Relaxed point defects in BaSr3B8S16 (P222)

Each is one defect in a periodic cell, named by the atoms that it adds and removes. Nearby atoms may have rearranged, and its site needn't be the most stable one. Unless it was free, the lattice is the bulk crystal's, which may come from another functional.

One interstitial B atom (B17Ba2S32Sr6, charge +2, atomic moments summing to 0.5 μB), loosely relaxed in r2SCAN:
57
Lattice="-10.4118 0 0 -5.2059 -10.3848 0 -5.2059 0 10.4111" pbc="T T T"
S -11.788 -7.703 1.138
S -6.581 -7.499 1.239
S -3.832 -2.752 1.254
S -9.011 -2.498 1.291
B -13.188 -7.827 2.44
S -14.226 -9.39 2.53
B -10.467 -7.852 2.548
S -9.105 -9.229 2.61
S -14.3 -6.276 2.611
S -11.628 -4.066 2.625
S -6.543 -3.946 2.639
B -7.915 -7.745 2.672
B -5.534 -7.136 2.676
S -9.253 -6.364 2.698
B -4.883 -3.17 2.675
B -12.906 -2.639 2.695
B -10.347 -2.611 2.691
S -11.691 -1.188 2.74
B -7.766 -2.388 2.764
S -6.538 -0.904 2.908
B -12.724 -9.855 3.505
S -11.838 -8.183 3.966
S -6.56 -7.619 4.093
S -3.831 -2.823 4.122
S -9.08 -2.568 4.151
Sr -15.437 -10.37 5.259
Sr -12.877 -5.247 5.309
Sr -7.849 -5.125 5.287
Sr -5.027 -0.099 5.381
S -14.328 -7.723 6.322
S -9.137 -7.742 6.322
S -11.676 -2.62 6.361
S -6.474 -2.619 6.364
S -16.916 -9.172 7.663
S -11.72 -9.178 7.672
B -7.82 -7.768 7.742
S -14.281 -4.106 7.742
B -13.029 -7.769 7.756
B -15.632 -7.706 7.754
B -10.424 -7.725 7.773
S -16.946 -6.307 7.769
S -11.734 -6.318 7.845
S -9.08 -4.088 7.791
B -15.591 -2.703 7.793
B -12.979 -2.655 7.792
B -10.386 -2.684 7.799
B -7.782 -2.633 7.792
S -14.287 -1.246 7.837
S -9.091 -1.223 7.81
S -9.107 -7.758 9.192
S -14.33 -7.742 9.193
S -11.695 -2.733 9.23
S -6.485 -2.727 9.227
Sr -7.781 -5.223 10.293
Sr -13.196 -5.11 10.356
Ba -10.545 -0.017 10.388
Ba -5.361 -0.011 10.376

S in place of one Ba atom (B16BaS33Sr6, charge +2), loosely relaxed in r2SCAN:
56
Lattice="-10.4118 0 0 -5.2059 -10.3848 0 -5.2059 0 10.4111" pbc="T T T"
S -5.211 -9.589 0.729
S -6.387 -7.89 1.139
S -11.66 -7.719 1.061
S -3.9 -2.703 1.223
S -9.134 -2.471 1.204
S -14.432 -9.266 2.45
B -12.93 -7.709 2.435
B -10.386 -7.844 2.532
S -8.996 -6.486 2.542
S -14.271 -6.337 2.581
S -11.699 -4.098 2.598
S -6.576 -4.092 2.568
B -5.222 -2.716 2.637
B -10.423 -2.637 2.631
B -7.832 -2.578 2.614
S -9.122 -9.333 2.677
B -7.83 -7.984 2.72
B -15.593 -7.657 2.701
B -13.029 -2.675 2.655
S -11.754 -1.242 2.744
S -6.464 -1.224 2.682
S -11.761 -7.871 3.919
S -6.469 -7.803 4.067
S -3.933 -2.697 4.082
S -9.119 -2.614 4.063
Sr -12.981 -5.215 5.218
Sr -7.836 -5.159 5.185
Sr -10.44 -0.095 5.27
Sr -5.227 -0.075 5.319
S -14.273 -7.844 6.324
S -9.16 -7.769 6.303
S -11.713 -2.649 6.298
S -6.503 -2.627 6.319
S -16.927 -9.156 7.711
B -7.824 -7.768 7.69
B -15.6 -7.717 7.733
S -16.91 -6.307 7.72
B -10.423 -2.722 7.735
B -13.03 -2.585 7.724
S -9.134 -1.249 7.721
B -13.006 -7.818 7.804
B -10.392 -7.676 7.808
S -11.746 -6.318 7.812
S -9.079 -4.089 7.784
S -14.335 -4.05 7.758
B -7.769 -2.595 7.764
B -5.225 -2.633 7.778
S -14.322 -1.2 7.817
S -11.649 -9.16 7.946
S -14.339 -7.713 9.196
S -9.046 -7.603 9.166
S -11.728 -2.682 9.152
S -6.512 -2.524 9.194
Sr -7.714 -5.063 10.326
Sr -13.157 -5.044 10.33
Ba -10.409 -0.096 10.334

S in place of one Ba atom (B16BaS33Sr6, charge -2), loosely relaxed in r2SCAN:
56
Lattice="-10.4118 0 0 -5.2059 -10.3848 0 -5.2059 0 10.4111" pbc="T T T"
Ba -10.818 -10.383 0.017
S -14.107 -10.08 0.857
S -6.489 -7.832 1.159
S -11.689 -7.574 1.219
S -9.105 -2.904 1.218
S -3.943 -2.621 1.236
S -9.164 -9.183 2.627
S -14.237 -9.129 2.598
B -7.769 -7.827 2.593
B -10.377 -7.668 2.65
B -5.227 -7.688 2.555
B -12.96 -7.637 2.637
S -14.327 -6.268 2.615
S -9.017 -6.328 2.626
S -11.801 -4.116 2.616
B -10.431 -2.754 2.591
B -7.846 -2.756 2.64
S -11.655 -1.256 2.569
S -6.49 -4.164 2.654
B -5.213 -2.713 2.695
B -13.01 -2.589 2.651
S -6.536 -1.317 2.74
S -6.468 -7.824 4.034
S -11.688 -7.698 4.083
S -9.161 -2.709 4.074
S -3.899 -2.607 4.109
Sr -13.077 -5.173 5.209
Sr -7.795 -5.187 5.201
Sr -10.453 -0.098 5.153
Sr -5.217 -0.009 5.262
S -14.335 -7.822 6.248
S -9.156 -7.718 6.234
S -11.762 -2.641 6.312
S -6.551 -2.58 6.337
S -16.975 -9.145 7.642
B -13.023 -7.834 7.692
B -15.644 -7.733 7.681
B -10.441 -7.675 7.712
B -7.864 -7.69 7.683
S -16.918 -6.282 7.708
S -11.809 -6.305 7.713
S -9.119 -4.068 7.745
B -10.461 -2.692 7.747
B -13.092 -2.616 7.748
S -11.674 -9.166 7.756
S -14.376 -4.074 7.773
B -7.847 -2.577 7.782
B -5.263 -2.623 7.804
S -14.362 -1.204 7.806
S -9.221 -1.2 7.769
S -14.357 -7.801 9.121
S -9.128 -7.572 9.085
S -11.768 -2.741 9.174
S -6.574 -2.569 9.206
Sr -7.832 -5.097 10.34
Sr -13.018 -5.301 10.374

S in place of one Ba atom (B16BaS33Sr6, charge -4), loosely relaxed in r2SCAN:
56
Lattice="-10.4118 0 0 -5.2059 -10.3848 0 -5.2059 0 10.4111" pbc="T T T"
Sr -7.83 -5.22 0.007
S -6.546 -7.757 1.25
S -11.735 -7.663 1.296
S -9.137 -2.769 1.251
S -3.95 -2.695 1.253
S -14.335 -6.278 2.635
S -11.781 -4.124 2.645
B -10.434 -2.727 2.631
S -11.706 -1.259 2.606
S -14.383 -9.127 2.748
S -9.179 -9.13 2.713
B -13.065 -7.765 2.712
B -10.452 -7.651 2.707
B -7.827 -7.743 2.668
B -5.236 -7.711 2.679
S -9.112 -6.267 2.664
S -6.549 -4.14 2.664
B -7.863 -2.68 2.658
B -5.238 -2.719 2.708
B -13.028 -2.627 2.668
S -6.51 -1.285 2.735
S -6.547 -7.729 4.122
S -9.163 -2.652 4.109
S -3.918 -2.638 4.12
S -11.741 -7.733 4.152
Sr -15.671 -10.375 5.152
Sr -13.058 -5.193 5.2
Sr -7.853 -5.194 5.204
Sr -5.26 -0.002 5.249
S -14.327 -7.739 6.271
S -9.155 -7.735 6.285
S -11.748 -2.651 6.255
S -6.56 -2.649 6.278
S -14.39 -1.27 7.645
S -16.913 -9.097 7.656
B -13.024 -7.76 7.72
B -15.645 -7.662 7.681
B -7.858 -7.707 7.737
S -16.954 -6.245 7.735
S -9.121 -4.121 7.743
B -10.464 -2.741 7.702
B -5.243 -2.681 7.713
B -13.079 -2.631 7.694
B -7.841 -2.64 7.734
S -9.194 -1.257 7.692
S -11.699 -9.124 7.782
B -10.429 -7.652 7.761
S -11.78 -6.258 7.752
S -14.35 -4.118 7.758
S -14.354 -7.694 9.137
S -9.136 -7.61 9.139
S -11.748 -2.738 9.113
S -6.556 -2.63 9.145
S -18.575 -10.363 10.379
Sr -7.824 -5.18 10.381
Ba -10.672 -0.013 10.397

S in place of one Ba atom (B16BaS33Sr6, charge +3, atomic moments summing to 0.7 μB), loosely relaxed in r2SCAN:
56
Lattice="-10.4118 0 0 -5.2059 -10.3848 0 -5.2059 0 10.4111" pbc="T T T"
S -5.201 -9.554 0.723
S -6.384 -7.867 1.145
S -11.661 -7.713 1.069
S -3.902 -2.707 1.206
S -9.132 -2.457 1.208
B -12.926 -7.701 2.447
S -14.434 -9.261 2.457
B -10.384 -7.844 2.539
S -8.995 -6.485 2.547
S -14.27 -6.329 2.592
S -11.692 -4.124 2.592
S -6.568 -4.074 2.574
B -13.027 -2.713 2.625
B -10.419 -2.67 2.628
B -5.22 -2.697 2.632
B -7.826 -2.566 2.617
S -9.121 -9.334 2.686
B -7.833 -7.982 2.735
B -15.594 -7.649 2.709
S -11.757 -1.274 2.726
S -6.463 -1.21 2.684
S -11.758 -7.868 3.928
S -6.468 -7.802 4.076
S -3.913 -2.678 4.067
S -9.126 -2.607 4.06
Sr -12.963 -5.229 5.223
Sr -7.831 -5.17 5.177
Sr -10.421 -0.07 5.279
Sr -5.256 -0.056 5.31
S -14.278 -7.827 6.349
S -9.164 -7.777 6.306
S -11.722 -2.646 6.302
S -6.503 -2.636 6.272
S -16.926 -9.173 7.716
B -7.823 -7.796 7.678
S -16.931 -6.322 7.736
S -14.332 -4.063 7.737
B -10.424 -2.706 7.733
B -5.229 -2.666 7.716
B -13.029 -2.593 7.742
B -7.768 -2.567 7.716
S -9.132 -1.23 7.714
B -13.015 -7.815 7.824
B -15.602 -7.719 7.756
B -10.406 -7.689 7.794
S -11.736 -6.317 7.819
S -9.074 -4.067 7.79
S -14.333 -1.216 7.867
S -11.663 -9.168 7.962
S -6.501 -2.526 9.139
S -14.342 -7.706 9.214
S -9.053 -7.623 9.153
S -11.724 -2.677 9.153
Sr -13.148 -5.057 10.334
Ba -10.411 -0.075 10.35
Sr -18.137 -5.089 10.357

S in place of one Ba atom (B16BaS33Sr6, charge +1, atomic moments summing to 0.7 μB), loosely relaxed in r2SCAN:
56
Lattice="-10.4118 0 0 -5.2059 -10.3848 0 -5.2059 0 10.4111" pbc="T T T"
S -5.212 -9.569 0.724
S -11.674 -7.733 1.067
S -6.386 -7.874 1.157
S -3.91 -2.702 1.23
S -9.149 -2.473 1.205
B -12.949 -7.729 2.445
S -14.434 -9.251 2.462
B -10.386 -7.843 2.53
S -8.994 -6.488 2.529
S -14.268 -6.328 2.588
S -11.71 -4.105 2.606
S -6.589 -4.098 2.558
B -5.232 -2.726 2.643
B -10.43 -2.645 2.637
B -7.849 -2.585 2.614
S -9.118 -9.329 2.662
B -7.813 -7.982 2.698
B -15.592 -7.646 2.718
B -13.041 -2.679 2.677
S -6.474 -1.23 2.683
S -11.767 -1.252 2.756
S -11.756 -7.877 3.918
S -6.474 -7.806 4.077
S -3.95 -2.719 4.094
S -9.125 -2.625 4.071
Sr -12.979 -5.21 5.234
Sr -7.841 -5.153 5.19
Sr -10.45 -0.11 5.285
Sr -5.224 -0.085 5.327
S -14.252 -7.855 6.32
S -9.153 -7.763 6.293
S -11.717 -2.661 6.295
S -6.507 -2.625 6.317
S -16.912 -9.155 7.719
B -15.591 -7.724 7.722
B -7.801 -7.745 7.68
S -16.895 -6.302 7.69
S -14.329 -4.058 7.745
B -10.417 -2.718 7.727
B -13.04 -2.59 7.72
S -9.138 -1.244 7.718
B -12.979 -7.809 7.806
B -10.397 -7.679 7.796
S -11.742 -6.304 7.804
S -9.078 -4.097 7.767
B -7.78 -2.615 7.766
B -5.216 -2.624 7.778
S -14.324 -1.193 7.809
S -11.63 -9.163 7.965
S -9.031 -7.586 9.146
S -14.329 -7.717 9.195
S -11.724 -2.681 9.152
S -6.513 -2.535 9.194
Sr -13.168 -5.038 10.313
Sr -7.697 -5.046 10.32
Ba -10.405 -0.058 10.347

S in place of one Ba atom (B16BaS33Sr6, charge -1, atomic moments summing to 0.7 μB), loosely relaxed in r2SCAN:
56
Lattice="-10.4118 0 0 -5.2059 -10.3848 0 -5.2059 0 10.4111" pbc="T T T"
Ba -5.397 -0.045 0.002
S -14.236 -10.067 0.611
S -6.549 -7.773 1.112
S -11.661 -7.607 1.152
S -9.108 -2.654 1.24
S -3.933 -2.636 1.244
S -14.289 -9.164 2.398
B -12.954 -7.695 2.536
B -5.277 -7.67 2.482
S -9.155 -9.182 2.639
B -7.795 -7.808 2.58
B -10.388 -7.695 2.628
S -14.316 -6.322 2.562
S -9.056 -6.317 2.637
S -11.76 -4.076 2.622
S -6.539 -4.102 2.641
B -10.441 -2.658 2.64
S -11.702 -1.206 2.635
B -5.217 -2.694 2.686
B -13.018 -2.588 2.67
B -7.839 -2.643 2.677
S -6.506 -1.241 2.745
S -11.741 -7.766 4.021
S -6.457 -7.82 3.989
S -9.15 -2.654 4.105
S -3.916 -2.642 4.114
Sr -13.054 -5.198 5.211
Sr -7.801 -5.188 5.208
Sr -10.493 -0.099 5.201
Sr -5.201 -0.036 5.291
S -14.331 -7.831 6.267
S -9.155 -7.749 6.294
S -11.757 -2.657 6.328
S -6.531 -2.612 6.349
S -16.957 -9.176 7.681
B -13.018 -7.845 7.717
B -15.639 -7.741 7.702
B -7.849 -7.748 7.722
S -16.939 -6.313 7.728
S -11.69 -9.203 7.792
B -10.453 -7.735 7.761
S -11.784 -6.335 7.752
S -14.358 -4.085 7.789
S -9.113 -4.092 7.758
B -10.45 -2.709 7.757
B -13.076 -2.622 7.769
B -7.828 -2.606 7.789
B -5.251 -2.641 7.821
S -14.354 -1.215 7.836
S -9.195 -1.226 7.756
S -14.351 -7.776 9.138
S -9.117 -7.663 9.157
S -11.749 -2.723 9.193
S -6.562 -2.581 9.221
Sr -7.815 -5.09 10.346
Sr -13.064 -5.211 10.38

S in place of one Ba atom (B16BaS33Sr6, charge -3, atomic moments summing to 0.6 μB), loosely relaxed in r2SCAN:
56
Lattice="-10.4118 0 0 -5.2059 -10.3848 0 -5.2059 0 10.4111" pbc="T T T"
Sr -7.831 -5.225 0.009
S -9.106 -2.715 1.219
S -3.948 -2.651 1.222
S -6.531 -7.759 1.255
S -11.762 -7.657 1.291
S -9.117 -6.263 2.642
S -11.768 -4.081 2.604
B -10.433 -2.67 2.599
B -13.017 -2.588 2.638
S -11.699 -1.213 2.576
S -9.187 -9.127 2.685
B -13.074 -7.737 2.737
B -10.453 -7.651 2.689
B -7.829 -7.739 2.655
B -5.246 -7.692 2.7
S -14.342 -6.255 2.652
S -6.539 -4.115 2.654
B -7.849 -2.66 2.65
B -5.223 -2.699 2.682
S -6.511 -1.261 2.725
S -14.383 -9.096 2.823
S -11.726 -7.715 4.147
S -6.569 -7.726 4.128
S -9.162 -2.638 4.081
S -3.905 -2.621 4.089
Sr -10.472 -10.383 5.237
Sr -13.041 -5.195 5.2
Sr -7.865 -5.195 5.201
Sr -10.468 -0.005 5.167
S -14.309 -7.761 6.305
S -9.155 -7.75 6.313
S -11.725 -2.677 6.257
S -6.575 -2.665 6.268
S -14.388 -1.304 7.568
S -16.911 -9.12 7.66
B -15.626 -7.682 7.711
B -7.839 -7.726 7.739
S -16.942 -6.268 7.744
S -14.346 -4.142 7.745
B -13.08 -2.656 7.664
B -10.456 -2.736 7.717
B -5.249 -2.708 7.692
B -7.833 -2.647 7.746
S -9.19 -1.26 7.721
S -11.691 -9.172 7.821
B -13.009 -7.799 7.755
B -10.427 -7.712 7.795
S -11.761 -6.304 7.79
S -9.122 -4.125 7.763
S -11.771 -2.73 9.116
S -6.535 -2.635 9.141
S -14.35 -7.735 9.172
S -9.097 -7.663 9.172
S -18.794 -10.353 10.386
Ba -15.885 -10.377 10.391
Sr -7.832 -5.162 10.387

S in place of one Sr atom (B16Ba2S33Sr5, charge +2, atomic moments summing to 1.3 μB), relaxed in r2SCAN:
56
Lattice="-10.4118 0 0 -5.2059 -10.3848 0 -5.2059 0 10.4111" pbc="T T T"
Sr -7.752 -5.174 0.009
S -9.109 -2.665 1.194
S -3.892 -2.713 1.189
S -11.799 -7.671 1.318
S -6.395 -7.662 1.303
S -9.105 -9.18 2.58
B -7.801 -7.775 2.645
S -9.067 -6.317 2.613
S -6.538 -4.075 2.603
B -5.209 -2.69 2.622
B -12.994 -2.621 2.615
B -10.436 -2.643 2.628
B -7.804 -2.604 2.622
S -11.719 -1.181 2.625
S -6.478 -1.211 2.643
B -10.396 -7.714 2.674
S -11.715 -4.052 2.653
S -14.303 -9.215 2.77
B -15.645 -7.813 2.829
B -12.927 -7.87 2.862
S -14.293 -6.391 3.115
S -3.9 -2.756 4.02
S -9.116 -2.627 4.043
S -6.581 -7.881 4.158
S -11.595 -7.812 4.173
S -14.306 -5.813 5.121
Sr -5.138 -0.021 5.146
Sr -7.79 -5.183 5.158
Sr -10.491 -0.104 5.158
S -14.278 -7.614 6.212
S -9.062 -7.739 6.287
S -6.452 -2.619 6.318
S -11.694 -2.784 6.361
S -16.826 -9.094 7.692
S -11.673 -9.082 7.678
B -7.778 -7.727 7.703
B -15.615 -7.595 7.725
B -12.891 -7.625 7.689
B -10.351 -7.632 7.712
S -11.642 -6.216 7.75
B -7.774 -2.572 7.727
S -14.262 -1.215 7.698
S -9.125 -1.206 7.669
S -16.913 -6.233 7.754
S -14.29 -4.071 7.789
S -9.036 -4.049 7.759
B -15.571 -2.661 7.756
B -10.4 -2.705 7.767
B -12.984 -2.65 7.779
S -14.246 -7.668 9.061
S -9.054 -7.658 9.151
S -11.688 -2.659 9.213
S -6.495 -2.588 9.174
Ba -15.645 -10.357 10.382
Ba -10.38 -10.336 10.388
Sr -18.127 -5.129 10.362

S in place of one Sr atom (B16Ba2S33Sr5, charge +4, atomic moments summing to 1.3 μB), loosely relaxed in r2SCAN:
56
Lattice="-10.4118 0 0 -5.2059 -10.3848 0 -5.2059 0 10.4111" pbc="T T T"
Sr -7.789 -5.189 0.023
Ba -15.618 -10.377 0.081
Ba -10.398 -10.356 0.173
S -6.462 -7.693 1.21
S -11.656 -7.582 1.226
S -9.152 -2.681 1.212
S -3.943 -2.771 1.251
S -14.258 -9.126 2.642
B -15.571 -7.687 2.623
B -12.937 -7.703 2.643
B -7.74 -7.728 2.649
S -14.253 -6.295 2.649
S -9.034 -6.286 2.593
S -6.578 -4.092 2.609
B -10.452 -2.679 2.633
S -9.082 -9.114 2.731
B -10.385 -7.662 2.658
S -11.772 -4.067 2.685
B -7.875 -2.652 2.65
B -5.227 -2.714 2.674
B -2.677 -2.659 2.678
S -6.535 -1.264 2.722
S -11.764 -1.239 2.656
S -11.668 -7.709 4.091
S -6.434 -7.717 4.075
S -9.18 -2.659 4.081
S -3.959 -2.681 4.119
Sr -15.584 -10.365 5.094
Sr -7.829 -5.2 5.098
Sr -13.026 -5.203 5.211
Sr -5.221 -0.012 5.188
S -9.002 -7.758 6.289
S -6.654 -2.695 6.343
S -14.227 -7.843 6.41
S -11.849 -2.463 6.372
B -18.109 -7.762 7.674
B -10.297 -7.571 7.71
B -5.331 -2.837 7.728
S -16.835 -9.18 7.752
S -11.511 -9.079 7.794
B -12.867 -7.742 7.818
S -16.852 -6.234 7.758
S -11.673 -6.234 7.769
S -14.345 -4.152 7.767
B -7.933 -2.74 7.771
B -13.198 -2.618 7.799
B -10.813 -2.161 7.826
S -14.561 -1.302 7.798
S -9.179 -1.271 7.772
B -15.334 -8.032 7.879
S -9.05 -4.326 7.953
S -8.935 -7.461 9.148
S -7.695 -5.268 9.185
S -6.634 -2.989 9.202
S -11.891 -2.484 9.248
S -14.154 -7.853 9.282

S in place of one Sr atom (B16Ba2S33Sr5, charge -2), loosely relaxed in r2SCAN:
56
Lattice="-10.4118 0 0 -5.2059 -10.3848 0 -5.2059 0 10.4111" pbc="T T T"
Ba -5.201 -10.299 0.005
S -11.724 -7.719 1.142
S -6.477 -7.622 1.175
S -3.944 -2.736 1.181
S -9.147 -2.607 1.23
S -9.08 -9.039 2.572
B -13.019 -7.768 2.605
B -10.408 -7.646 2.561
B -7.773 -7.593 2.624
B -5.186 -7.603 2.647
S -14.232 -6.241 2.593
S -9.135 -6.194 2.571
S -11.723 -4.13 2.612
S -6.61 -4.07 2.599
B -13.091 -2.766 2.628
B -5.259 -2.726 2.62
S -14.372 -9.096 2.7
B -10.41 -2.715 2.697
B -7.86 -2.579 2.683
S -11.826 -1.276 2.686
S -6.469 -1.216 2.706
S -11.67 -7.776 4.012
S -6.498 -7.458 4.029
S -3.949 -2.785 4.052
S -9.158 -2.566 4.097
S -11.958 -0.275 4.403
Sr -4.722 -0.018 5.143
Sr -13.005 -5.299 5.248
Sr -7.824 -5.097 5.226
S -14.268 -7.813 6.322
S -9.061 -7.704 6.336
S -11.676 -2.865 6.44
S -6.463 -2.591 6.399
S -16.876 -9.169 7.705
S -11.61 -9.187 7.682
B -15.565 -7.75 7.729
B -12.976 -7.801 7.724
B -18.148 -7.767 7.769
B -10.367 -7.704 7.763
S -16.869 -6.306 7.78
S -11.699 -6.321 7.804
S -14.319 -4.142 7.84
B -10.377 -2.757 7.823
B -15.59 -2.691 7.827
B -12.96 -2.74 7.82
B -7.796 -2.598 7.827
S -14.256 -1.278 7.807
S -9.144 -1.271 7.755
S -9.014 -4.125 7.853
S -14.255 -7.773 9.187
S -9.061 -7.717 9.202
S -11.69 -2.727 9.288
S -6.484 -2.634 9.272
Sr -18.175 -5.215 10.381
Sr -13.042 -5.197 10.392
Ba -10.419 -0.016 10.359

S in place of one Sr atom (B16Ba2S33Sr5, charge -4), loosely relaxed in r2SCAN:
56
Lattice="-10.4118 0 0 -5.2059 -10.3848 0 -5.2059 0 10.4111" pbc="T T T"
Ba -10.339 -0.018 0
S -11.701 -7.7 1.139
S -9.057 -2.711 1.127
S -3.893 -2.72 1.112
S -6.468 -7.682 1.151
B -12.977 -2.66 2.544
S -11.664 -1.304 2.497
S -9.094 -9.069 2.591
B -12.995 -7.735 2.596
B -7.752 -7.661 2.616
B -10.377 -7.644 2.556
B -5.177 -7.63 2.62
S -14.243 -6.238 2.576
S -9.076 -6.218 2.564
S -11.707 -4.145 2.587
S -6.508 -4.142 2.572
B -5.18 -2.752 2.567
B -10.395 -2.713 2.555
B -7.798 -2.674 2.602
S -6.453 -1.278 2.625
S -14.317 -9.095 2.675
S -11.658 -7.716 4.01
S -6.467 -7.576 4.005
S -9.101 -2.653 3.994
S -3.891 -2.703 3.972
Sr -9.98 -10.379 5.206
Sr -13.013 -5.221 5.214
Sr -7.796 -5.149 5.19
S -12.597 -0.023 5.226
S -14.297 -7.732 6.406
S -9.082 -7.656 6.417
S -11.677 -2.82 6.404
S -6.466 -2.662 6.399
S -9.123 -1.293 7.736
S -11.639 -9.108 7.766
B -18.166 -7.71 7.848
B -15.592 -7.665 7.85
B -12.989 -7.719 7.789
B -10.373 -7.626 7.821
S -16.893 -6.226 7.817
S -11.707 -6.245 7.814
S -14.292 -4.167 7.832
S -9.039 -4.151 7.824
B -10.391 -2.763 7.788
B -15.593 -2.743 7.85
B -12.968 -2.723 7.788
B -7.798 -2.646 7.815
S -14.312 -1.317 7.813
S -16.864 -9.067 7.907
S -14.248 -7.687 9.269
S -9.089 -7.66 9.278
S -11.685 -2.699 9.255
S -6.5 -2.685 9.27
Sr -18.172 -5.189 10.403
Sr -12.964 -5.191 10.399
Ba -10.346 -0.01 10.376

S in place of one Sr atom (B16Ba2S33Sr5, charge +1, atomic moments summing to 0.7 μB), relaxed in r2SCAN:
56
Lattice="-10.4118 0 0 -5.2059 -10.3848 0 -5.2059 0 10.4111" pbc="T T T"
S -9.1 -2.654 1.177
S -3.894 -2.698 1.191
S -11.798 -7.679 1.316
S -6.393 -7.665 1.304
S -9.104 -9.184 2.577
B -7.8 -7.778 2.644
S -9.067 -6.323 2.614
S -11.718 -4.066 2.63
S -6.536 -4.071 2.594
B -10.433 -2.662 2.608
B -5.205 -2.68 2.63
B -13.002 -2.64 2.63
B -7.804 -2.601 2.611
S -11.714 -1.197 2.624
S -6.482 -1.204 2.638
B -10.396 -7.721 2.674
S -14.307 -9.216 2.767
B -15.643 -7.809 2.832
B -12.927 -7.874 2.861
S -14.289 -6.391 3.119
S -3.906 -2.712 4.038
S -9.118 -2.63 4.031
S -6.581 -7.879 4.161
S -11.595 -7.829 4.172
S -14.302 -5.796 5.133
Sr -7.796 -5.167 5.174
Sr -10.491 -0.118 5.172
Sr -5.13 -0.046 5.157
S -14.27 -7.599 6.231
S -9.069 -7.73 6.305
S -11.684 -2.662 6.327
S -6.457 -2.611 6.314
S -16.823 -9.099 7.68
S -11.669 -9.088 7.686
B -7.777 -7.729 7.715
B -15.615 -7.6 7.734
B -12.875 -7.617 7.729
B -10.36 -7.631 7.739
B -12.994 -2.668 7.731
B -10.384 -2.674 7.734
B -7.777 -2.582 7.725
S -14.277 -1.228 7.699
S -9.104 -1.189 7.681
S -16.914 -6.235 7.76
S -11.644 -6.209 7.761
S -14.286 -4.092 7.805
S -9.042 -4.049 7.768
B -15.573 -2.683 7.754
S -14.256 -7.689 9.083
S -9.044 -7.691 9.173
S -11.692 -2.654 9.169
S -6.495 -2.596 9.174
Ba -15.647 -10.374 10.368
Ba -10.39 -10.356 10.385
Sr -12.972 -5.168 10.389
Sr -18.136 -5.121 10.359

S in place of one Sr atom (B16Ba2S33Sr5, charge +3, atomic moments summing to 0.7 μB), loosely relaxed in r2SCAN:
56
Lattice="-10.4118 0 0 -5.2059 -10.3848 0 -5.2059 0 10.4111" pbc="T T T"
Ba -15.616 -10.383 0.149
Sr -7.785 -5.193 0.06
Ba -10.397 -10.371 0.184
S -6.469 -7.705 1.25
S -11.654 -7.619 1.248
S -9.15 -2.68 1.228
S -3.935 -2.685 1.217
S -14.266 -9.131 2.644
S -14.251 -6.294 2.551
S -9.044 -6.312 2.608
S -11.779 -4.074 2.645
S -6.556 -4.059 2.596
B -5.219 -2.661 2.636
B -2.664 -2.645 2.645
S -9.081 -9.149 2.737
B -7.747 -7.757 2.689
B -15.56 -7.667 2.666
B -12.947 -7.707 2.656
B -10.387 -7.695 2.682
B -10.458 -2.701 2.658
B -7.866 -2.628 2.664
S -11.739 -1.231 2.67
S -6.549 -1.217 2.717
S -11.675 -7.741 4.118
S -6.438 -7.735 4.12
S -9.17 -2.662 4.102
S -3.957 -2.65 4.092
Sr -15.584 -10.367 5.078
Sr -13.038 -5.217 5.116
Sr -7.804 -5.201 5.051
Sr -5.233 -0.014 5.173
S -9.017 -7.762 6.285
S -6.645 -2.685 6.34
S -14.237 -7.839 6.412
S -11.847 -2.47 6.367
B -18.121 -7.771 7.665
B -10.31 -7.567 7.704
S -16.861 -6.247 7.746
B -5.321 -2.837 7.724
S -16.838 -9.177 7.767
S -11.523 -9.077 7.813
B -12.88 -7.736 7.819
S -11.685 -6.229 7.757
S -14.339 -4.157 7.754
B -7.923 -2.746 7.768
B -13.191 -2.626 7.796
B -10.819 -2.17 7.822
S -14.549 -1.302 7.802
S -9.185 -1.291 7.778
B -15.355 -7.999 7.882
S -9.019 -4.348 7.944
S -8.941 -7.469 9.146
S -7.69 -5.264 9.194
S -6.623 -2.966 9.203
S -11.883 -2.493 9.248
S -14.167 -7.832 9.286

S in place of one Sr atom (B16Ba2S33Sr5, charge -1, atomic moments summing to 0.7 μB), loosely relaxed in r2SCAN:
56
Lattice="-10.4118 0 0 -5.2059 -10.3848 0 -5.2059 0 10.4111" pbc="T T T"
S -11.704 -7.687 1.148
S -6.489 -7.678 1.153
S -3.883 -2.651 1.234
S -9.139 -2.619 1.267
S -14.327 -9.145 2.637
S -9.107 -9.119 2.579
B -13.011 -7.773 2.591
B -10.402 -7.671 2.58
B -7.781 -7.703 2.596
B -5.178 -7.695 2.606
S -14.268 -6.281 2.595
S -9.09 -6.256 2.587
S -11.729 -4.075 2.644
S -6.55 -4.078 2.593
B -5.233 -2.69 2.64
B -13.08 -2.694 2.712
B -7.821 -2.604 2.696
S -6.476 -1.212 2.692
B -10.345 -2.744 2.757
S -11.742 -1.238 2.849
S -11.681 -7.774 4.017
S -6.497 -7.699 4.013
S -3.956 -2.725 4.108
S -9.089 -2.639 4.138
S -11.794 -0.314 4.63
Sr -10.216 -10.364 5.188
Sr -13.021 -5.292 5.237
Sr -7.766 -5.181 5.215
S -14.281 -7.794 6.307
S -9.083 -7.719 6.321
S -11.696 -2.754 6.37
S -6.473 -2.598 6.371
S -16.885 -9.162 7.677
S -11.642 -9.166 7.697
B -12.998 -7.771 7.717
B -15.579 -7.734 7.714
S -9.131 -1.229 7.727
B -18.167 -7.767 7.751
B -10.381 -7.692 7.755
S -16.89 -6.299 7.771
S -11.706 -6.298 7.789
S -14.305 -4.107 7.814
S -9.045 -4.091 7.8
B -15.601 -2.679 7.8
B -12.984 -2.678 7.784
B -10.371 -2.69 7.774
B -7.806 -2.583 7.794
S -14.283 -1.242 7.775
S -14.277 -7.749 9.174
S -9.072 -7.714 9.189
S -11.694 -2.705 9.227
S -6.496 -2.636 9.242
Ba -15.654 -10.369 10.343
Ba -10.392 -10.309 10.398
Sr -13.038 -5.206 10.385
Sr -7.793 -5.199 10.374
